Monoclinic Sc3Tl2InTe6 from first principles

Sc3Tl2InTe6 was modelled from ScInTe2 (R-3m; itself a constructed crystal) by replacing 66.7% of the In by Tl in an ordered pattern.

How was it computed?
The DFT code relaxed the cell in r2SCAN, with the DFT code's soft PAW datasets, plane waves to 500 eV, Gaussian smearing of 0.1 eV. A copy was also relaxed with the hybrid HSE06 and PBEsol.

Computing times, on virtual CPUs of a shared AMD EPYC server
Method | k-points | One run
r2SCAN | 5×5×4 | 80 s on 2 CPUs
PBEsol | 5×5×4 | 84 s on 1 CPU
HSE06 | 5×5×4 | 1.9 min on 8 CPUs
One run is the wall time to compute the 12-atom cell from scratch, at fixed geometry with those k-points, plus any analysis of its bands, orbitals and charges, which differs between methods.

Spin-orbit coupling is left out of the properties listed below, though the crystal holds Te and Tl.

What does the calculation predict?
Property | Method and value
Band gap (eV) | r2SCAN gives 0.05, HSE06 gives 0.42, PBEsol gives 0.00
Formation energy (eV/atom) | r2SCAN gives −1.067, HSE06 gives −1.069, PBEsol gives −0.880
Volume per atom (Å³) | r2SCAN gives 31.54, HSE06 gives 31.57, PBEsol gives 29.73
Bulk modulus (GPa) | HSE06 gives 35, PBEsol gives 38
Shear modulus (GPa) | HSE06 gives 22, PBEsol gives 24
Debye temperature from elasticity (K) | HSE06 gives 195, PBEsol gives 201

What is known of its stability?
At 0 K, r2SCAN finds no imaginary vibration at the zone centre.

Where are the atoms?
The crystal is monoclinic (C2/m). Its primitive cell in fractional coordinates:
a, b, c = 7.364, 7.364, 8.426 Å; α, β, γ = 106.94°, 98.38°, 60°
Sc 0.9992 0.0004 0
Sc 0.3333 0.3333 0
Sc 0.6674 0.6663 0
Tl 0.0003 0.4998 0.5
Tl 0.6664 0.1668 0.5
In 0.3333 0.8333 0.5
Te 0.6644 0.4037 0.2044
Te 0.0022 0.7348 0.2044
Te 0.3333 0.0659 0.2045
Te 0.0022 0.2629 0.7956
Te 0.3333 0.6008 0.7955
Te 0.6644 0.9318 0.7956

Sc has 6 Te at 2.95 to 2.97 Å; Tl has 6 Te at 3.43 Å; In has 6 Te at 3.41 Å.